Relaxed surfaces of Ni3Mg8Mn2O13 (P-1)

Miller indices refer to the conventional cell with roughly a = 5.2 Å, b = 5.2 Å, c = 9.5 Å, alpha = 79.5°, beta = 90.0°, gamma = 80.4°. A slab's termination, or an adsorbate's site, needn't be the most stable one. Unless it was free, the lattice is the bulk crystal's, which may come from another functional.

A (21-2) slab (48 Mg, 12 Mn, 18 Ni and 78 O atoms), relaxed in r2SCAN+U:
156
Lattice="10.7987 0 0 -0.0293 10.8131 0 0 0 25.029" pbc="T T F"
O 2.497 1.657 7.144
Mn 1.221 6.242 7.144
O 10.795 0.003 7.232
O 6.658 0.789 7.223
O 9.18 2.497 7.227
Mn 7.069 2.919 7.162
O 4.94 3.333 7.211
Mg 2.893 3.736 7.228
O 0.818 4.121 7.232
O 7.469 5.031 7.237
O 3.34 5.825 7.191
O 9.916 6.674 7.248
O 5.8 7.496 7.235
Mg 3.71 7.92 7.245
O 1.635 8.366 7.167
O 8.302 9.165 7.166
O 4.126 9.986 7.215
Mg 8.752 0.432 7.284
Mg 4.58 1.232 7.251
Ni 0.412 2.076 7.28
Ni 9.544 4.58 7.272
Mg 5.392 5.432 7.265
Ni 7.875 7.076 7.288
Mg 10.358 8.744 7.262
Mg 6.218 9.547 7.257
Mg 2.033 10.413 7.259
Ni 0.002 0.001 9.332
Mg 6.648 0.848 9.343
O 4.61 1.245 9.332
Mn 2.483 1.675 9.321
Ni 9.124 2.504 9.34
Mg 4.968 3.338 9.324
O 2.897 3.796 9.313
Mg 0.816 4.164 9.325
O 9.551 4.592 9.313
Mg 7.47 4.974 9.333
O 5.379 5.409 9.34
Mg 3.286 5.829 9.332
Mg 9.97 6.66 9.347
Mg 5.806 7.473 9.334
O 3.723 7.888 9.286
Ni 1.639 8.305 9.318
O 10.41 8.717 9.337
Mn 8.292 9.141 9.341
Mg 4.122 9.975 9.318
O 2.053 10.354 9.342
O 8.716 0.46 9.353
O 0.367 2.103 9.363
O 7.046 2.923 9.371
O 1.224 6.226 9.357
O 7.872 7.012 9.374
O 6.156 9.565 9.352
O 0.005 0.012 11.414
O 4.976 3.309 11.397
Ni 2.892 3.732 11.45
O 0.859 4.136 11.44
Mg 5.375 5.396 11.431
O 5.833 7.478 11.445
Mn 3.7 7.907 11.447
O 4.117 10.032 11.425
Mg 2.034 10.386 11.442
Mg 8.727 0.404 11.454
O 6.638 0.83 11.453
Mg 4.549 1.249 11.458
O 2.473 1.645 11.496
Mg 0.414 2.081 11.473
O 9.129 2.439 11.49
Mg 7.065 2.895 11.454
Mn 9.546 4.56 11.47
O 7.413 4.985 11.463
O 3.306 5.774 11.451
Ni 1.225 6.236 11.451
O 9.939 6.689 11.457
Mg 7.869 7.07 11.479
O 1.59 8.332 11.47
Ni 10.358 8.734 11.464
O 8.273 9.156 11.511
Mg 6.184 9.573 11.451
O 5.371 5.448 13.539
O 1.228 6.242 13.533
O 6.197 9.544 13.518
O 8.666 0.408 13.584
Mg 6.63 0.816 13.55
O 4.56 1.198 13.572
Ni 2.476 1.651 13.578
O 0.395 2.112 13.578
Mg 9.124 2.491 13.598
O 7.086 2.902 13.566
Mn 4.954 3.327 13.558
O 2.842 3.751 13.589
Ni 0.809 4.155 13.58
O 9.523 4.578 13.632
Mg 7.435 4.992 13.575
Mg 3.287 5.806 13.556
Mg 9.951 6.637 13.571
O 7.862 7.057 13.576
Mg 5.772 7.482 13.575
O 3.696 7.875 13.615
Mg 1.638 8.314 13.587
O 10.354 8.669 13.604
Mg 8.287 9.127 13.578
Ni 4.113 9.966 13.566
O 2.082 10.368 13.559
Mn -0.028 10.793 13.582
O 10.776 -0.001 15.742
Mg 8.693 0.414 15.695
O 6.627 0.875 15.654
Mg 4.529 1.227 15.682
O 2.477 1.66 15.671
Mg 0.414 2.057 15.698
O 9.121 2.478 15.689
Mg 7.029 2.913 15.696
O 4.948 3.296 15.715
Mg 2.885 3.722 15.704
O 0.803 4.091 15.716
Mg 9.532 4.549 15.705
O 7.453 4.964 15.657
Ni 5.375 5.382 15.689
O 3.334 5.784 15.666
Mn 1.218 6.212 15.708
O 9.889 6.642 15.697
Mg 7.852 7.039 15.686
O 5.783 7.427 15.676
Ni 3.699 7.885 15.697
O 1.618 8.346 15.688
Mg 10.348 8.725 15.712
O 8.314 9.135 15.677
Mn 6.178 9.559 15.688
O 4.061 9.983 15.692
Ni 2.033 10.395 15.711
Ni 6.624 0.811 17.741
Ni 3.289 5.81 17.749
Mg 5.747 7.454 17.745
O 8.7 0.391 17.794
O 4.584 1.213 17.781
O 0.36 2.062 17.839
Mg 9.107 2.455 17.764
O 7.031 2.856 17.792
Ni 4.955 3.306 17.757
O 2.883 3.766 17.798
Mg 0.807 4.151 17.801
O 9.559 4.554 17.818
O 5.32 5.39 17.802
Mg 9.92 6.655 17.778
O 7.842 7.098 17.806
O 3.704 7.883 17.798
Mg 1.639 8.287 17.77
O 10.344 8.714 17.815
Mg 8.252 9.153 17.772
Mg 4.112 9.956 17.767
Mg 10.76 10.78 17.784
Mn 2.479 1.644 17.886
Mn 7.431 4.969 17.867
O 1.204 6.23 17.885
O 6.168 9.536 17.864
O 2.037 10.334 17.862
